Relaxed point defects in LiBiSiO4 (Pna21)

Each is one defect in a periodic cell, named by the atoms that it adds and removes. Nearby atoms may have rearranged, and its site needn't be the most stable one. Unless it was free, the lattice is the bulk crystal's, which may come from another functional.

One Si vacancy (Bi16Li16O64Si15), relaxed in r2SCAN:
111
Lattice="-7.784 0 4.9139 -7.784 0 -4.9139 0 -18.514 0" pbc="T T T"
O -7.086 -11.765 -4.337
O -8.326 -15.771 -4.199
O -7.206 -8.619 -4.23
O -8.501 -0.308 -4.069
Bi -6.34 -10.226 -2.788
Bi -10.229 -17.611 -2.654
Bi -7.563 -14.362 -2.732
O -6.553 -17.207 -2.616
Li -4.137 -8.094 -2.473
Li -6.569 -6.606 -2.487
Li -10.461 -2.65 -2.48
Si -9.789 -10.456 -2.443
Si -9.759 -5.872 -2.411
Si -5.82 -3.307 -2.385
Li -8.011 -1.143 -2.405
O -6.356 -15.974 -1.898
O -10.005 -11.985 -1.908
O -8.47 -6.722 -1.873
O -5.775 -4.875 -1.884
O -8.364 -9.918 -1.777
O -9.687 -4.343 -1.82
O -4.503 -2.55 -1.822
O -12.413 -2.537 -1.789
O -7.023 -18.154 -1.669
O -12.198 -17.851 -1.691
O -10.846 -9.477 -1.697
O -3.057 -9.44 -1.694
O -11.117 -6.518 -1.721
O -3.356 -6.512 -1.664
O -7.197 -2.71 -1.699
O -5.677 -12.546 -1.569
O -5.832 -8.169 -1.585
O -4.236 -17.689 -1.456
O -9.57 -15.128 -1.53
O -9.723 -1.133 -1.532
Bi -5.204 -0.693 -0.42
Bi -9.206 -8.327 -0.345
Bi -1.44 -8.323 -0.315
Bi -4.263 -5.053 -0.264
Bi -8.069 -4.141 -0.273
Bi -13.089 -1.179 -0.262
Li -4.935 -16.163 -0.225
Li -12.778 -15.603 -0.164
Bi -11.957 -5.143 -0.24
Bi -0.392 -4.203 -0.238
Si -5.799 -12.617 0.039
Li -8.98 -11.9 -0.021
Li -1.207 -11.912 -0.045
Li -11.432 -10.424 -0.018
Li -3.658 -10.418 -0.018
Si -13.56 -8.1 0.024
Si -5.778 -8.075 0.018
Li -15.394 -17.411 0.098
Li -7.558 -17.332 0.094
Si -1.949 -15.19 0.076
Si -9.691 -15.109 0.088
Si -13.584 -12.631 0.056
Si -9.651 -1.215 0.082
Si -1.845 -1.186 0.091
O -11.04 -15.877 0.6
O -5.927 -14.173 0.57
O -1.988 -13.626 0.598
O -7.089 -11.781 0.607
O -13.303 -6.585 0.585
O -5.582 -6.541 0.551
O -9.435 -2.759 0.59
O -1.727 -2.752 0.558
O -13.69 -14.157 0.653
O -9.742 -13.572 0.674
O -7.199 -8.627 0.687
O -11.116 -0.763 0.729
O -3.207 -15.96 0.77
O -8.356 -15.768 0.791
O -12.224 -12.005 0.752
O -4.444 -12.011 0.759
O -12.509 -9.091 0.76
O -4.714 -9.047 0.765
O -3.235 -0.635 0.823
O -8.549 -0.271 0.765
O -1.958 -10.362 0.867
O -9.735 -10.341 0.874
O -9.929 -5.995 0.914
O -2.069 -5.882 0.888
O -6.013 -3.413 0.946
O -13.688 -3.18 0.905
O -5.843 -17.438 0.963
Bi -6.345 -10.199 2.131
Bi -7.393 -14.352 2.166
Bi -3.56 -13.453 2.174
Bi -11.348 -13.414 2.197
Bi -10.323 -17.516 2.264
Li -4.122 -8.118 2.445
Li -6.579 -6.607 2.442
Si -9.787 -10.425 2.479
Si -9.787 -5.923 2.523
Si -5.935 -3.405 2.548
Li -10.426 -2.62 2.469
Li -7.983 -1.047 2.5
Si -5.836 -17.322 2.568
O -6.013 -15.76 3.041
O -10.02 -11.945 3.032
O -8.36 -9.892 3.145
O -8.486 -6.758 3.062
O -9.635 -4.376 3.076
O -5.814 -4.92 3.154
O -5.82 -8.168 3.333
O -7.233 -2.706 3.279
O -6.917 -18.221 3.371
O -9.72 -15.327 3.382
O -5.684 -12.617 3.355
O -9.683 -1.037 3.405
